Relaxed structures: I-42d AgInTe2(001) on P-4m2 HgCdTe2(001) [zincblende (100)]

1 cell of AgInTe2(001) on 2 of HgCdTe2(001), with [100] along [110]; the film is strained by +0.3% and +0.3% in the plane and −0.4% along its normal. The learned potential PET-MAD placed the film on the substrate, for up to three pairs of terminations. DFT then relaxed up to 6 Å on each side of the interface, with the rest of the substrate held and the rest of the film rigid, and the same atoms of each slab alone.

The interface (7 Ag, 8 Cd, 8 Hg, 7 In and 30 Te atoms), relaxed in r2SCAN+rVV10:
60
Lattice="4.6089 4.6089 0 -4.6089 4.6089 0 0 0 60.48" pbc="T T F"
Hg 0.001 0.001 6.816
Te -0.002 2.632 6.934
Te 0.002 6.585 6.923
Cd -2.3 6.905 8.624
Cd 2.303 6.905 8.627
Te -2.317 4.601 10.258
Te 2.315 4.601 10.259
Hg 0 0 11.906
Hg 0 4.609 11.906
Te 0 2.304 13.552
Te 0 6.913 13.552
Cd -2.305 2.304 15.183
Cd 2.305 2.304 15.183
Te -2.304 4.609 16.815
Te 2.304 4.609 16.815
Hg 0 0 18.461
Hg 0 4.609 18.461
Te 0 2.304 20.107
Te 0 6.913 20.107
Cd -2.305 2.304 21.739
Cd 2.305 2.304 21.739
Te -2.304 4.609 23.37
Te 2.304 4.609 23.37
Hg 0 0 25.016
Hg 0 4.609 25.016
Te -0.135 6.952 26.642
Te 0.027 2.256 26.669
Cd 2.211 6.742 28.121
Cd 2.247 2.308 28.484
Te -1.426 4.432 29.619
Te 1.752 4.702 30.042
Te -0.218 0.882 31.064
Hg -0.958 5.907 32.01
Ag -1.309 3.033 32.343
In -0.625 8.302 33.152
Te 1.414 3.938 34.255
Te -2.794 3.888 34.509
Ag 1.674 1.763 35.948
In 1.677 6.101 35.997
Te -0.609 1.501 37.56
Te -0.65 6.139 37.559
In -0.627 3.82 39.138
Ag -0.627 8.43 39.141
Te -2.945 3.8 40.72
Te 1.69 3.842 40.722
In -2.934 6.126 42.298
Ag 1.675 6.128 42.3
Te -0.65 1.53 43.878
Te -0.609 6.11 43.879
Ag -0.627 3.821 45.46
In -0.627 8.429 45.457
Te -2.919 3.842 47.041
Te 1.664 3.8 47.039
Ag 1.437 1.539 48.63
In 1.721 6.104 48.593
Te -0.687 6.215 50.058
Te -0.711 1.412 50.379
In -1.282 3.895 51.519
Ag 0.255 8.042 51.805
Te -2.744 4.405 53.675

The strained slab of I-42d AgInTe2(001) alone (7 Ag, 7 In and 14 Te atoms), relaxed in r2SCAN+rVV10:
28
Lattice="4.6089 4.6089 0 -4.6089 4.6089 0 0 0 35.84" pbc="T T F"
Te 0.004 1.326 6.557
Ag -1.018 2.924 8.416
In 4.023 4.459 8.666
Te 1.553 3.876 9.839
Te -2.873 3.845 10.144
Ag 1.673 1.71 11.564
In 1.643 6.056 11.614
Te -0.624 1.48 13.176
Te -0.665 6.118 13.175
In -0.642 3.799 14.754
Ag -0.642 8.409 14.756
Te -2.96 3.779 16.336
Te 1.675 3.821 16.338
In -2.949 6.105 17.913
Ag 1.659 6.107 17.916
Te -0.665 1.509 19.494
Te -0.624 6.089 19.494
Ag -0.642 3.8 21.075
In -0.642 8.408 21.072
Te -2.934 3.821 22.656
Te 1.649 3.779 22.654
Ag 1.422 1.518 24.246
In 1.706 6.083 24.209
Te -0.702 6.194 25.673
Te -0.727 1.392 25.995
In -1.297 3.874 27.135
Ag 0.24 8.021 27.42
Te -2.759 4.384 29.291
